Relaxed structures from a DFT study of an adlayer of SiF on W(110)

They can include metastable forms and reference structures, such as a clean host or a free molecule. Learned potentials proposed many of the starting structures, and made any amorphous part.

A slab (F10Si10W64), relaxed in rev-vdW-DF2 with the first 32 atoms held:
84
Lattice="10.9878 0 0 -3.6626 10.3594 0 0 0 22.5" pbc="T T F"
W 0 0 6
W 2.747 0 6
W 5.494 0 6
W 8.241 0 6
W -0.916 2.59 6
W 1.831 2.59 6
W 4.578 2.59 6
W 7.325 2.59 6
W -1.831 5.18 6
W 0.916 5.18 6
W 3.663 5.18 6
W 6.41 5.18 6
W -2.747 7.769 6
W 0 7.769 6
W 2.747 7.769 6
W 5.494 7.769 6
W 0.916 1.295 8.243
W 3.663 1.295 8.243
W 6.41 1.295 8.243
W 9.156 1.295 8.243
W 0 3.885 8.243
W 2.747 3.885 8.243
W 5.494 3.885 8.243
W 8.241 3.885 8.243
W -0.916 6.475 8.243
W 1.831 6.475 8.243
W 4.578 6.475 8.243
W 7.325 6.475 8.243
W -1.831 9.064 8.243
W 0.916 9.064 8.243
W 3.663 9.064 8.243
W 6.41 9.064 8.243
W 4.563 2.6 10.446
W 4.593 10.349 10.446
W 0.019 0.015 10.487
W 5.507 0.019 10.508
W 1.812 2.575 10.487
W 7.312 2.571 10.509
W 10.061 2.601 10.469
W 0.91 5.183 10.485
W 3.67 5.202 10.487
W 6.423 5.173 10.469
W 9.142 5.16 10.482
W 5.486 7.747 10.487
W -2.742 7.766 10.485
W 0.014 7.79 10.482
W 2.734 7.776 10.469
W -0.905 10.349 10.469
W 0.915 1.295 12.713
W 3.679 1.292 12.673
W 6.409 1.295 12.7
W 9.14 1.298 12.673
W 2.755 3.878 12.693
W 5.501 3.87 12.674
W -0.915 6.475 12.67
W 4.578 6.474 12.713
W 3.655 9.08 12.674
W 6.4 9.071 12.693
W 0.024 3.874 12.758
W 8.23 3.871 12.776
W 1.85 6.453 12.759
W 7.307 6.497 12.758
W -1.856 9.076 12.758
W 0.927 9.078 12.775
Si 4.197 2.857 14.524
Si 4.959 10.093 14.524
Si 2.871 0.046 14.576
Si 9.947 2.545 14.575
Si 1.536 4.733 14.62
Si 6.399 5.054 14.575
Si -1.784 5.269 14.586
Si -0.051 7.684 14.586
Si 2.759 7.895 14.575
Si 7.618 8.215 14.621
F 4.267 2.806 16.123
F 4.89 10.143 16.123
F 2.792 0.137 16.173
F 10.025 2.455 16.173
F 1.466 4.783 16.218
F 6.284 5.101 16.172
F -1.744 5.318 16.188
F -0.09 7.633 16.188
F 2.872 7.848 16.172
F 7.687 8.161 16.218

A slab (F10Si10W64), relaxed in rev-vdW-DF2 with the first 32 atoms held:
84
Lattice="10.9878 0 0 -3.6626 10.3594 0 0 0 22.5" pbc="T T F"
W 0 0 6
W 2.747 0 6
W 5.494 0 6
W 8.241 0 6
W -0.916 2.59 6
W 1.831 2.59 6
W 4.578 2.59 6
W 7.325 2.59 6
W -1.831 5.18 6
W 0.916 5.18 6
W 3.663 5.18 6
W 6.41 5.18 6
W -2.747 7.769 6
W 0 7.769 6
W 2.747 7.769 6
W 5.494 7.769 6
W 0.916 1.295 8.243
W 3.663 1.295 8.243
W 6.41 1.295 8.243
W 9.156 1.295 8.243
W 0 3.885 8.243
W 2.747 3.885 8.243
W 5.494 3.885 8.243
W 8.241 3.885 8.243
W -0.916 6.475 8.243
W 1.831 6.475 8.243
W 4.578 6.475 8.243
W 7.325 6.475 8.243
W -1.831 9.064 8.243
W 0.916 9.064 8.243
W 3.663 9.064 8.243
W 6.41 9.064 8.243
W -1.819 5.184 10.446
W -0.012 7.766 10.446
W 8.237 0.009 10.519
W 10.979 0.004 10.469
W -0.912 2.603 10.456
W 1.84 2.586 10.469
W 4.581 2.58 10.519
W 7.316 2.598 10.479
W 0.94 5.193 10.497
W 3.678 5.156 10.471
W 6.415 5.196 10.495
W 2.741 7.754 10.496
W 5.479 7.794 10.471
W 8.217 7.756 10.495
W -0.919 10.347 10.455
W 1.841 10.351 10.479
W 0.915 1.295 12.665
W 3.663 1.256 12.727
W 9.153 1.334 12.728
W 0.003 3.888 12.715
W 8.243 3.929 12.663
W 1.825 6.445 12.708
W -0.915 6.475 12.681
W 4.579 6.474 12.668
W 7.332 6.504 12.708
W 0.914 9.021 12.663
W -1.834 9.061 12.712
W 6.408 1.295 12.77
W 2.716 3.871 12.758
W 5.507 3.901 12.78
W 3.651 9.05 12.782
W 6.442 9.078 12.758
Si -1.454 4.959 14.536
Si -0.38 7.993 14.535
Si 4.405 2.626 14.603
Si 1.241 2.793 14.592
Si 7.285 2.84 14.574
Si 3.68 5.268 14.562
Si 5.481 7.678 14.563
Si 1.882 10.1 14.576
Si -3.067 10.152 14.591
Si 4.76 10.32 14.606
F -1.525 4.984 16.136
F -0.311 7.968 16.135
F 8.441 0.039 16.208
F 4.385 2.544 16.205
F 1.327 2.796 16.189
F 7.332 2.817 16.173
F 3.568 5.401 16.154
F 5.593 7.544 16.154
F -3.153 10.147 16.189
F 1.832 10.127 16.174

A slab (F10Si10W64), relaxed in rev-vdW-DF2 with the first 32 atoms held:
84
Lattice="10.9878 0 0 -3.6626 10.3594 0 0 0 22.5" pbc="T T F"
W 0 0 6
W 2.747 0 6
W 5.494 0 6
W 8.241 0 6
W -0.916 2.59 6
W 1.831 2.59 6
W 4.578 2.59 6
W 7.325 2.59 6
W -1.831 5.18 6
W 0.916 5.18 6
W 3.663 5.18 6
W 6.41 5.18 6
W -2.747 7.769 6
W 0 7.769 6
W 2.747 7.769 6
W 5.494 7.769 6
W 0.916 1.295 8.243
W 3.663 1.295 8.243
W 6.41 1.295 8.243
W 9.156 1.295 8.243
W 0 3.885 8.243
W 2.747 3.885 8.243
W 5.494 3.885 8.243
W 8.241 3.885 8.243
W -0.916 6.475 8.243
W 1.831 6.475 8.243
W 4.578 6.475 8.243
W 7.325 6.475 8.243
W -1.831 9.064 8.243
W 0.916 9.064 8.243
W 3.663 9.064 8.243
W 6.41 9.064 8.243
W 5.501 0.004 10.473
W 8.24 0 10.517
W 10.978 0.003 10.46
W -0.916 2.59 10.468
W 1.833 2.598 10.473
W 4.578 2.59 10.463
W 7.324 2.582 10.473
W -1.821 5.176 10.46
W 0.916 5.179 10.517
W 3.655 5.176 10.473
W 6.421 5.196 10.484
W -2.747 7.77 10.524
W 0.007 7.761 10.46
W 2.747 7.769 10.468
W 5.487 7.778 10.46
W -0.927 10.343 10.484
W 0.914 1.285 12.669
W 3.679 1.317 12.705
W 9.172 1.318 12.746
W -0.015 3.861 12.746
W 5.479 3.862 12.705
W 8.243 3.895 12.669
W -0.948 6.498 12.707
W 1.848 6.497 12.746
W 4.587 6.479 12.669
W 7.334 6.487 12.723
W 3.645 9.042 12.746
W 6.442 9.041 12.707
W -1.84 9.052 12.723
W 0.907 9.06 12.669
W 6.41 1.295 12.778
W 2.747 3.885 12.778
Si 8.066 0.124 14.608
Si 4.941 0.218 14.578
Si 10.877 0.166 14.557
Si 2.222 2.141 14.578
Si 6.934 3.04 14.578
Si -1.717 5.012 14.558
Si 4.218 4.96 14.578
Si 1.091 5.056 14.609
Si 0.195 7.719 14.558
Si 5.3 7.819 14.558
F 0.024 0.072 16.151
F 4.994 0.189 16.176
F 8.018 0.158 16.212
F 2.178 2.18 16.176
F 6.979 2.999 16.176
F 1.141 5.021 16.212
F 4.166 4.989 16.176
F 9.134 5.107 16.152
F 5.434 7.723 16.151
F 0.061 7.816 16.151

A slab (F12Si12W64), relaxed in rev-vdW-DF2 with the first 32 atoms held:
88
Lattice="10.9878 0 0 -3.6626 10.3594 0 0 0 22.5" pbc="T T F"
W 0 0 6
W 2.747 0 6
W 5.494 0 6
W 8.241 0 6
W -0.916 2.59 6
W 1.831 2.59 6
W 4.578 2.59 6
W 7.325 2.59 6
W -1.831 5.18 6
W 0.916 5.18 6
W 3.663 5.18 6
W 6.41 5.18 6
W -2.747 7.769 6
W 0 7.769 6
W 2.747 7.769 6
W 5.494 7.769 6
W 0.916 1.295 8.243
W 3.663 1.295 8.243
W 6.41 1.295 8.243
W 9.156 1.295 8.243
W 0 3.885 8.243
W 2.747 3.885 8.243
W 5.494 3.885 8.243
W 8.241 3.885 8.243
W -0.916 6.475 8.243
W 1.831 6.475 8.243
W 4.578 6.475 8.243
W 7.325 6.475 8.243
W -1.831 9.064 8.243
W 0.916 9.064 8.243
W 3.663 9.064 8.243
W 6.41 9.064 8.243
W 2.758 7.766 10.435
W 2.735 0.024 10.47
W 8.253 0.006 10.479
W -0.899 2.584 10.499
W 1.84 2.596 10.506
W 4.578 2.589 10.482
W 7.318 2.578 10.458
W -1.829 5.183 10.469
W 0.905 5.173 10.473
W 3.651 5.18 10.472
W 6.406 5.184 10.473
W 0.006 7.786 10.49
W 5.492 7.76 10.493
W 8.231 7.755 10.48
W 1.826 10.35 10.498
W -3.651 10.356 10.485
W 3.7 1.267 12.72
W 9.139 1.31 12.714
W 2.751 3.918 12.741
W 5.45 3.924 12.671
W 8.217 3.868 12.667
W -0.898 6.464 12.731
W 1.841 6.51 12.653
W 4.591 6.479 12.728
W 7.336 6.451 12.748
W -1.8 9.021 12.672
W 0.923 9.067 12.694
W 3.65 9.072 12.68
W 6.415 9.068 12.739
W 0.904 1.296 12.81
W 6.409 1.294 12.757
W -0.025 3.886 12.758
Si 2.896 7.643 14.536
Si -1.061 10.345 14.542
Si 7.964 0.08 14.583
Si 10.54 0.293 14.639
Si 1.512 2.841 14.643
Si 6.95 3.007 14.585
Si 9.179 4.963 14.573
Si 0.862 5.452 14.57
Si 5.83 7.461 14.62
Si -2.369 7.629 14.59
Si 4.937 1.448 14.918
Si 4.204 3.673 14.887
F 2.792 7.716 16.127
F -1.124 10.319 16.141
F 7.871 0.016 16.179
F 10.707 0.272 16.231
F 5.168 0.457 16.169
F 1.46 2.707 16.241
F 7.206 3.02 16.175
F 4.108 4.655 16.165
F 9.159 4.911 16.172
F 0.921 5.572 16.165
F 5.768 7.554 16.217
F -2.307 7.752 16.185

A slab (F12Si12W64), relaxed in rev-vdW-DF2 with the first 32 atoms held:
88
Lattice="10.9878 0 0 -3.6626 10.3594 0 0 0 22.5" pbc="T T F"
W 0 0 6
W 2.747 0 6
W 5.494 0 6
W 8.241 0 6
W -0.916 2.59 6
W 1.831 2.59 6
W 4.578 2.59 6
W 7.325 2.59 6
W -1.831 5.18 6
W 0.916 5.18 6
W 3.663 5.18 6
W 6.41 5.18 6
W -2.747 7.769 6
W 0 7.769 6
W 2.747 7.769 6
W 5.494 7.769 6
W 0.916 1.295 8.243
W 3.663 1.295 8.243
W 6.41 1.295 8.243
W 9.156 1.295 8.243
W 0 3.885 8.243
W 2.747 3.885 8.243
W 5.494 3.885 8.243
W 8.241 3.885 8.243
W -0.916 6.475 8.243
W 1.831 6.475 8.243
W 4.578 6.475 8.243
W 7.325 6.475 8.243
W -1.831 9.064 8.243
W 0.916 9.064 8.243
W 3.663 9.064 8.243
W 6.41 9.064 8.243
W 0 0 10.472
W 2.744 0.002 10.482
W 5.494 0 10.465
W -0.912 2.587 10.482
W 1.832 2.59 10.472
W 4.575 2.592 10.482
W 7.325 2.59 10.465
W -1.831 5.18 10.465
W 0.919 5.177 10.482
W 3.663 5.18 10.472
W 6.407 5.182 10.482
W 0 7.769 10.465
W 2.75 7.767 10.482
W 5.494 7.769 10.472
W 8.238 7.772 10.482
W 4.581 10.357 10.482
W 0.916 1.294 12.706
W 6.409 1.295 12.66
W 2.747 3.885 12.707
W 8.241 3.885 12.66
W -0.916 6.474 12.66
W 4.578 6.475 12.706
W 0.916 9.065 12.659
W 6.409 9.065 12.706
W 3.659 1.297 12.765
W 9.16 1.292 12.765
W 0.003 3.882 12.765
W 5.49 3.888 12.765
W 1.835 6.472 12.765
W 7.322 6.477 12.765
W -1.835 9.067 12.764
W 3.666 9.062 12.765
Si -0.001 0 14.562
Si 7.671 0.403 14.608
Si 5.147 2.188 14.608
Si 1.832 2.588 14.562
Si 9.502 2.993 14.609
Si 6.979 4.777 14.609
Si 3.662 5.181 14.562
Si 0.347 5.581 14.608
Si -2.177 7.367 14.608
Si 5.495 7.769 14.562
Si 2.176 8.172 14.608
Si -0.346 9.956 14.608
F 0 0 16.161
F 7.735 0.358 16.207
F 5.083 2.235 16.207
F 1.832 2.588 16.161
F 9.567 2.948 16.208
F 6.915 4.822 16.208
F 3.662 5.181 16.161
F 0.411 5.535 16.207
F -2.241 7.412 16.207
F 5.494 7.769 16.16
F 2.24 8.127 16.207
F -0.41 10.001 16.207

A slab (F12Si12W64), relaxed in rev-vdW-DF2 with the first 32 atoms held:
88
Lattice="10.9878 0 0 -3.6626 10.3594 0 0 0 22.5" pbc="T T F"
W 0 0 6
W 2.747 0 6
W 5.494 0 6
W 8.241 0 6
W -0.916 2.59 6
W 1.831 2.59 6
W 4.578 2.59 6
W 7.325 2.59 6
W -1.831 5.18 6
W 0.916 5.18 6
W 3.663 5.18 6
W 6.41 5.18 6
W -2.747 7.769 6
W 0 7.769 6
W 2.747 7.769 6
W 5.494 7.769 6
W 0.916 1.295 8.243
W 3.663 1.295 8.243
W 6.41 1.295 8.243
W 9.156 1.295 8.243
W 0 3.885 8.243
W 2.747 3.885 8.243
W 5.494 3.885 8.243
W 8.241 3.885 8.243
W -0.916 6.475 8.243
W 1.831 6.475 8.243
W 4.578 6.475 8.243
W 7.325 6.475 8.243
W -1.831 9.064 8.243
W 0.916 9.064 8.243
W 3.663 9.064 8.243
W 6.41 9.064 8.243
W 2.737 7.783 10.449
W 0.005 0.007 10.474
W 2.739 -0.001 10.489
W 5.487 0.001 10.467
W 8.236 0.001 10.463
W 1.827 2.593 10.497
W 4.579 2.595 10.475
W 7.329 2.59 10.507
W 10.068 2.586 10.492
W -1.825 5.169 10.485
W 0.917 5.176 10.465
W 3.684 5.194 10.487
W 6.43 5.162 10.469
W -2.743 7.769 10.46
W -0.006 7.775 10.504
W 5.484 7.753 10.479
W 1.883 6.464 12.645
W 3.675 1.282 12.692
W 6.369 1.259 12.716
W 9.134 1.25 12.747
W 2.786 3.924 12.716
W 5.477 3.907 12.709
W -0.93 6.479 12.727
W 4.585 6.479 12.695
W 7.328 6.473 12.659
W 3.645 9.038 12.678
W 6.412 9.082 12.689
W 0.877 1.318 12.769
W 0.001 3.935 12.754
W 8.26 3.881 12.795
W -1.868 9.07 12.754
W 0.918 9.07 12.756
Si 2.352 0.227 14.597
Si 7.325 2.456 14.62
Si 10 2.614 14.585
Si 1.737 2.786 14.61
Si 6.722 5.156 14.564
Si 0.626 5.532 14.577
Si 2.563 7.911 14.553
Si -0.303 7.968 14.64
Si 7.611 8.014 14.57
Si 4.986 9.873 14.574
Si 4.928 1.476 14.895
Si 4.188 3.707 14.897
F 4 4.732 16.129
F 2.707 7.822 16.144
F 2.289 0.166 16.196
F 5.106 0.478 16.152
F 7.37 2.436 16.23
F 10.045 2.612 16.183
F 1.714 2.825 16.219
F 6.735 5.229 16.164
F 0.725 5.37 16.167
F -0.402 8.012 16.243
F 7.665 8.008 16.166
F 4.949 9.956 16.169

A slab (F12Si12W64), relaxed in rev-vdW-DF2 with the first 32 atoms held:
88
Lattice="10.9878 0 0 -3.6626 10.3594 0 0 0 22.5" pbc="T T F"
W 0 0 6
W 2.747 0 6
W 5.494 0 6
W 8.241 0 6
W -0.916 2.59 6
W 1.831 2.59 6
W 4.578 2.59 6
W 7.325 2.59 6
W -1.831 5.18 6
W 0.916 5.18 6
W 3.663 5.18 6
W 6.41 5.18 6
W -2.747 7.769 6
W 0 7.769 6
W 2.747 7.769 6
W 5.494 7.769 6
W 0.916 1.295 8.243
W 3.663 1.295 8.243
W 6.41 1.295 8.243
W 9.156 1.295 8.243
W 0 3.885 8.243
W 2.747 3.885 8.243
W 5.494 3.885 8.243
W 8.241 3.885 8.243
W -0.916 6.475 8.243
W 1.831 6.475 8.243
W 4.578 6.475 8.243
W 7.325 6.475 8.243
W -1.831 9.064 8.243
W 0.916 9.064 8.243
W 3.663 9.064 8.243
W 6.41 9.064 8.243
W 0.005 -0.001 10.482
W 2.739 0.001 10.497
W -0.908 2.59 10.489
W 1.826 2.585 10.476
W 4.566 2.599 10.463
W 7.325 2.597 10.47
W 0.91 5.184 10.48
W 3.666 5.186 10.476
W 6.406 5.187 10.497
W 9.148 5.168 10.464
W -2.74 7.765 10.482
W 0.008 7.781 10.464
W 2.749 7.763 10.489
W 5.496 7.765 10.482
W 1.824 10.357 10.471
W 4.588 10.353 10.452
W 0.897 1.293 12.748
W 3.663 1.315 12.745
W 6.404 1.298 12.653
W 9.137 1.271 12.715
W 8.227 3.845 12.706
W -0.015 3.889 12.748
W 2.703 3.916 12.687
W 5.475 3.877 12.744
W -0.909 6.47 12.66
W 1.822 6.487 12.748
W 4.574 6.492 12.749
W 7.351 6.45 12.749
W -1.8 9.049 12.749
W 6.455 9.033 12.709
W 0.949 9.091 12.706
W 3.679 9.091 12.716
Si 7.713 0.374 14.575
Si 5.134 2.197 14.592
Si 9.831 2.617 14.596
Si 1.693 2.768 14.573
Si 6.646 4.892 14.617
Si -1.719 5.236 14.56
Si 3.444 5.253 14.574
Si -0.015 7.643 14.56
Si 5.841 7.607 14.592
Si 2.642 7.988 14.595
Si -3.392 10.086 14.592
Si -0.563 10.229 14.617
F 7.759 0.341 16.173
F 5.091 2.228 16.19
F 9.813 2.51 16.194
F 1.785 2.753 16.17
F 6.542 4.828 16.215
F 3.49 5.17 16.17
F -1.643 5.333 16.159
F -0.072 7.533 16.159
F 5.763 7.693 16.188
F 2.736 8.043 16.194
F -3.499 10.131 16.188
F -0.539 10.349 16.216

A slab (F14Si14W64), relaxed in rev-vdW-DF2 with the first 32 atoms held:
92
Lattice="10.9878 0 0 -3.6626 10.3594 0 0 0 22.5" pbc="T T F"
W 0 0 6
W 2.747 0 6
W 5.494 0 6
W 8.241 0 6
W -0.916 2.59 6
W 1.831 2.59 6
W 4.578 2.59 6
W 7.325 2.59 6
W -1.831 5.18 6
W 0.916 5.18 6
W 3.663 5.18 6
W 6.41 5.18 6
W -2.747 7.769 6
W 0 7.769 6
W 2.747 7.769 6
W 5.494 7.769 6
W 0.916 1.295 8.243
W 3.663 1.295 8.243
W 6.41 1.295 8.243
W 9.156 1.295 8.243
W 0 3.885 8.243
W 2.747 3.885 8.243
W 5.494 3.885 8.243
W 8.241 3.885 8.243
W -0.916 6.475 8.243
W 1.831 6.475 8.243
W 4.578 6.475 8.243
W 7.325 6.475 8.243
W -1.831 9.064 8.243
W 0.916 9.064 8.243
W 3.663 9.064 8.243
W 6.41 9.064 8.243
W 2.735 7.755 10.446
W 2.757 0.018 10.489
W 5.492 0.022 10.495
W 8.267 0.002 10.461
W 1.854 2.596 10.473
W 4.568 2.593 10.474
W 7.324 2.583 10.485
W 10.057 2.604 10.499
W 0.9 5.178 10.498
W 3.643 5.18 10.489
W 6.421 5.171 10.472
W 9.145 5.181 10.492
W 0.001 7.784 10.489
W 5.492 7.753 10.489
W 8.237 7.775 10.48
W 7.318 10.356 10.455
W 0.881 1.312 12.646
W 5.472 3.895 12.633
W 3.616 9.065 12.611
W 6.411 1.258 12.684
W 0.05 3.85 12.71
W 4.593 6.447 12.712
W -0.928 6.484 12.73
W 7.336 6.485 12.737
W 0.932 9.049 12.7
W -1.883 9.122 12.694
W 3.753 1.274 12.843
W 9.138 1.286 12.753
W 2.782 3.866 12.772
W 8.277 3.857 12.816
W 1.873 6.46 12.77
W 6.379 9.056 12.755
Si 10.88 0.231 14.551
Si 2.011 2.251 14.578
Si -1.263 4.786 14.625
Si 1.337 4.891 14.642
Si 6.698 4.869 14.561
Si 0.41 7.534 14.619
Si 5.84 7.485 14.635
Si -2.344 7.622 14.579
Si 3.205 7.59 14.567
Si -0.5 9.972 14.621
Si 4.526 10.14 14.55
Si 7.778 2.366 14.784
Si 4.303 3.747 14.881
Si 5.399 1.733 15.038
F -0.04 0.157 16.144
F 4.064 4.726 16.143
F 4.481 10.041 16.149
F 5.363 0.624 16.224
F 1.894 2.26 16.179
F 8.48 2.398 16.242
F -1.425 4.94 16.207
F 6.775 4.94 16.166
F 1.429 4.952 16.237
F 0.359 7.428 16.219
F -2.433 7.626 16.174
F 3.047 7.631 16.157
F 5.889 7.556 16.234
F -0.784 10.036 16.197

A slab (F14Si14W64), relaxed in rev-vdW-DF2 with the first 32 atoms held:
92
Lattice="10.9878 0 0 -3.6626 10.3594 0 0 0 22.5" pbc="T T F"
W 0 0 6
W 2.747 0 6
W 5.494 0 6
W 8.241 0 6
W -0.916 2.59 6
W 1.831 2.59 6
W 4.578 2.59 6
W 7.325 2.59 6
W -1.831 5.18 6
W 0.916 5.18 6
W 3.663 5.18 6
W 6.41 5.18 6
W -2.747 7.769 6
W 0 7.769 6
W 2.747 7.769 6
W 5.494 7.769 6
W 0.916 1.295 8.243
W 3.663 1.295 8.243
W 6.41 1.295 8.243
W 9.156 1.295 8.243
W 0 3.885 8.243
W 2.747 3.885 8.243
W 5.494 3.885 8.243
W 8.241 3.885 8.243
W -0.916 6.475 8.243
W 1.831 6.475 8.243
W 4.578 6.475 8.243
W 7.325 6.475 8.243
W -1.831 9.064 8.243
W 0.916 9.064 8.243
W 3.663 9.064 8.243
W 6.41 9.064 8.243
W 2.732 0.01 10.483
W 5.481 0.007 10.477
W 8.24 0.007 10.462
W 10.979 0.012 10.476
W 1.851 2.594 10.495
W 4.579 2.589 10.496
W 7.332 2.584 10.512
W 10.065 2.588 10.47
W 0.933 5.189 10.454
W 3.657 5.176 10.493
W 6.423 5.173 10.481
W 9.149 5.192 10.484
W -0.009 7.776 10.492
W 2.74 7.753 10.451
W 5.495 7.75 10.478
W 8.228 7.776 10.479
W -0.011 3.925 12.628
W 3.605 9.061 12.613
W 5.484 3.912 12.678
W -0.854 6.444 12.704
W 4.617 6.45 12.7
W 0.929 9.035 12.688
W -1.913 9.097 12.689
W 6.344 9.081 12.724
W 3.711 1.218 12.765
W 6.402 1.264 12.776
W 9.166 1.27 12.769
W 0.893 1.355 12.753
W 2.789 3.894 12.783
W 8.272 3.873 12.783
W 1.891 6.475 12.779
W 7.408 6.476 12.757
Si 2.276 2.253 14.644
Si -0.844 2.797 14.55
Si 1.127 4.901 14.551
Si 6.801 4.955 14.591
Si -2.137 7.428 14.607
Si 3.286 7.544 14.577
Si 5.902 7.518 14.608
Si -0.52 9.86 14.599
Si 4.431 10.172 14.551
Si -3.533 10.261 14.567
Si 7.559 2.41 14.653
Si 0.435 7.515 14.663
Si 5.046 1.677 14.942
Si 4.303 3.876 14.916
F -0.732 2.738 16.144
F 1.103 4.857 16.147
F 4.519 10.123 16.146
F 5.253 0.715 16.225
F 2.066 2.216 16.237
F 4.065 4.862 16.17
F 6.89 5.03 16.193
F -2.332 7.423 16.196
F 3.143 7.63 16.166
F 5.967 7.626 16.206
F -0.796 9.995 16.175
F -3.592 10.248 16.16
F 7.586 2.407 16.264
F 0.532 7.44 16.268

A slab (F14Si14W64), relaxed in rev-vdW-DF2 with the first 32 atoms held:
92
Lattice="10.9878 0 0 -3.6626 10.3594 0 0 0 22.5" pbc="T T F"
W 0 0 6
W 2.747 0 6
W 5.494 0 6
W 8.241 0 6
W -0.916 2.59 6
W 1.831 2.59 6
W 4.578 2.59 6
W 7.325 2.59 6
W -1.831 5.18 6
W 0.916 5.18 6
W 3.663 5.18 6
W 6.41 5.18 6
W -2.747 7.769 6
W 0 7.769 6
W 2.747 7.769 6
W 5.494 7.769 6
W 0.916 1.295 8.243
W 3.663 1.295 8.243
W 6.41 1.295 8.243
W 9.156 1.295 8.243
W 0 3.885 8.243
W 2.747 3.885 8.243
W 5.494 3.885 8.243
W 8.241 3.885 8.243
W -0.916 6.475 8.243
W 1.831 6.475 8.243
W 4.578 6.475 8.243
W 7.325 6.475 8.243
W -1.831 9.064 8.243
W 0.916 9.064 8.243
W 3.663 9.064 8.243
W 6.41 9.064 8.243
W 2.741 7.778 10.447
W 2.744 0.012 10.465
W 5.497 0.031 10.478
W 8.236 0.012 10.456
W -0.908 2.574 10.504
W 1.838 2.591 10.495
W 4.59 2.605 10.494
W 7.323 2.589 10.508
W 0.914 5.178 10.475
W 3.649 5.177 10.474
W 6.418 5.178 10.488
W 9.157 5.163 10.488
W 8.246 7.745 10.465
W 0.012 7.777 10.476
W 5.507 7.768 10.466
W 7.319 10.343 10.488
W -1.821 8.983 12.646
W 3.633 9.06 12.64
W 0.961 1.221 12.743
W 3.709 1.276 12.712
W -0.875 6.424 12.721
W 1.847 6.498 12.722
W 4.531 6.514 12.666
W 0.915 9.086 12.689
W 6.348 9.089 12.702
W 6.417 1.29 12.782
W 9.149 1.287 12.758
W 0.018 3.846 12.75
W 2.752 3.9 12.752
W 8.211 3.89 12.767
W 5.431 3.974 12.755
W 7.304 6.53 12.757
Si -0.969 10.262 14.518
Si 10.611 0.259 14.628
Si 1.612 2.633 14.604
Si 9.632 2.909 14.615
Si 1.045 5.193 14.578
Si 8.795 5.527 14.595
Si 5.776 5.88 14.627
Si 3.237 7.553 14.556
Si 0.037 7.789 14.565
Si 7.78 8.169 14.59
Si 4.251 10.332 14.563
Si 6.746 2.998 14.68
Si 4.988 1.274 14.923
Si 4.114 3.435 14.913
F -1.149 10.331 16.113
F 7.935 0.011 16.162
F 5.178 0.278 16.177
F 10.679 0.338 16.227
F 1.562 2.53 16.206
F 9.738 2.868 16.208
F 3.865 4.334 16.237
F 0.991 5.213 16.176
F 8.868 5.491 16.191
F 5.956 5.943 16.212
F 3.151 7.581 16.152
F -0.008 7.74 16.166
F 7.919 8.055 16.183
F 7.044 3.165 16.258

A slab (F15Si15W64), relaxed in rev-vdW-DF2 with the first 32 atoms held:
94
Lattice="10.9878 0 0 -3.6626 10.3594 0 0 0 22.5" pbc="T T F"
W 0 0 6
W 2.747 0 6
W 5.494 0 6
W 8.241 0 6
W -0.916 2.59 6
W 1.831 2.59 6
W 4.578 2.59 6
W 7.325 2.59 6
W -1.831 5.18 6
W 0.916 5.18 6
W 3.663 5.18 6
W 6.41 5.18 6
W -2.747 7.769 6
W 0 7.769 6
W 2.747 7.769 6
W 5.494 7.769 6
W 0.916 1.295 8.243
W 3.663 1.295 8.243
W 6.41 1.295 8.243
W 9.156 1.295 8.243
W 0 3.885 8.243
W 2.747 3.885 8.243
W 5.494 3.885 8.243
W 8.241 3.885 8.243
W -0.916 6.475 8.243
W 1.831 6.475 8.243
W 4.578 6.475 8.243
W 7.325 6.475 8.243
W -1.831 9.064 8.243
W 0.916 9.064 8.243
W 3.663 9.064 8.243
W 6.41 9.064 8.243
W 8.251 0.003 10.446
W 2.742 7.75 10.441
W 2.735 0.015 10.479
W 5.481 0.011 10.484
W 10.98 0.012 10.487
W 1.837 2.596 10.503
W 4.569 2.591 10.488
W 7.328 2.573 10.487
W 10.064 2.601 10.505
W -1.831 5.184 10.492
W 0.912 5.187 10.498
W 3.648 5.182 10.489
W 6.426 5.17 10.462
W -0.001 7.78 10.484
W 5.492 7.752 10.468
W 8.236 7.778 10.476
W 5.476 3.906 12.645
W 3.607 9.074 12.592
W 6.416 1.268 12.739
W 0.037 3.881 12.739
W -0.884 6.463 12.739
W 4.607 6.451 12.684
W 7.322 6.519 12.71
W 0.952 9.031 12.667
W -1.859 9.084 12.701
W 6.336 9.087 12.725
W 3.759 1.202 12.79
W 0.95 1.306 12.75
W 9.145 1.298 12.762
W 2.82 3.863 12.774
W 8.2 3.906 12.769
W 1.911 6.484 12.788
Si 4.531 10.129 14.534
Si 2.403 2.2 14.649
Si -0.456 2.276 14.611
Si 7.657 2.368 14.647
Si -1.375 4.843 14.598
Si 1.446 4.869 14.611
Si 6.685 4.982 14.552
Si -2.247 7.472 14.581
Si 0.512 7.504 14.644
Si 5.85 7.526 14.626
Si 3.296 7.597 14.58
Si -0.399 9.856 14.617
Si -3.35 10.049 14.571
Si 5.164 1.719 14.945
Si 4.339 3.885 14.903
F 4.598 10.121 16.134
F 5.325 0.744 16.228
F 2.203 2.142 16.244
F -0.487 2.333 16.209
F 7.809 2.457 16.247
F 1.38 4.808 16.205
F -1.421 4.919 16.193
F 4.095 4.878 16.156
F 6.807 5.001 16.156
F 0.447 7.317 16.239
F -2.33 7.499 16.177
F 5.976 7.599 16.226
F 3.086 7.685 16.168
F -0.686 9.937 16.194
F -3.443 10.062 16.165
